Relaxed crystal structures

CrRuO4 (Cmmm), relaxed in r2SCAN:
{"group": "Cmmm", "cell": {"a": 6.363, "b": 6.466, "c": 2.931}, "sites": [["Cr", "2a", 0, 0, 0], ["Ru", "2c", 0.5, 0, 0.5], ["O", "4h", 0.1942, 0, 0.5], ["O", "4i", 0, 0.296, 0]]}

Ca2CrRuO6 (P21/c), relaxed in r2SCAN:
{"group": "P2_1/n", "cell": {"a": 5.328, "b": 5.435, "c": 7.588, "beta": 89.95}, "sites": [["Ca", "4e", 0.9894, 0.0487, 0.2493], ["Cr", "2c", 0, 0.5, 0], ["Ru", "2b", 0.5, 0, 0], ["O", "4e", 0.0813, 0.4811, 0.2498], ["O", "4e", 0.7048, 0.2926, 0.0425], ["O", "4e", 0.2048, 0.2068, 0.9583]]}

K2RuOsO6 (Fm-3m), relaxed in r2SCAN:
{"group": "Fm-3m", "cell": {"a": 7.77}, "sites": [["K", "8c", 0.25, 0.25, 0.25], ["Os", "4a", 0, 0, 0], ["Ru", "4b", 0.5, 0.5, 0.5], ["O", "24e", 0.2471, 0, 0]]}

Ba2CrRuO6 (P63mc), relaxed in r2SCAN:
{"group": "P6_3mc", "cell": {"a": 5.716, "c": 9.404}, "sites": [["Ba", "2a", 0, 0, 0], ["Ba", "2b", "1/3", "2/3", 0.2466], ["Cr", "2b", "1/3", "2/3", 0.6075], ["Ru", "2b", "1/3", "2/3", 0.8819], ["O", "6c", 0.5, 0.5, -0.0037], ["O", "6c", 0.183, 0.817, 0.7453]]}

Sr2CrRuO6 (P63mc), relaxed in r2SCAN:
{"group": "P6_3mc", "cell": {"a": 5.541, "c": 9.243}, "sites": [["Sr", "2a", 0, 0, 0.003], ["Sr", "2b", "1/3", "2/3", 0.24], ["Cr", "2b", "1/3", "2/3", 0.6004], ["Ru", "2b", "1/3", "2/3", 0.8704], ["O", "6c", 0.5007, 0.4993, -0.0125], ["O", "6c", 0.1755, 0.8245, 0.735]]}

Sr2CrRuO6 (Cmc21), relaxed in r2SCAN:
{"group": "Cmc2_1", "cell": {"a": 5.529, "b": 9.62, "c": 9.26}, "sites": [["Sr", "4a", 0, 0.0165, 0], ["Sr", "4a", 0, 0.3269, 0.2425], ["Cr", "4a", 0, 0.3165, 0.6064], ["Ru", "4a", 0, 0.3517, 0.8774], ["O", "4a", 0, 0.1791, 0.7668], ["O", "4a", 0, 0.4658, 0.47], ["O", "8b", 0.2354, 0.4112, 0.73], ["O", "8b", 0.2492, 0.2159, 0.5068]]}

Ba2CrRuO6 (R-3m), relaxed in r2SCAN:
{"group": "R-3m", "cell": {"a": 5.711, "c": 28.108}, "sites": [["Ba", "6c", 0, 0, 0.127], ["Ba", "6c", 0, 0, 0.288], ["Cr", "3a", 0, 0, 0], ["Cr", "3b", 0, 0, 0.5], ["Ru", "6c", 0, 0, 0.4102], ["O", "18h", 0.4857, 0.5143, 0.1227], ["O", "18h", 0.5015, 0.4985, 0.2937]]}
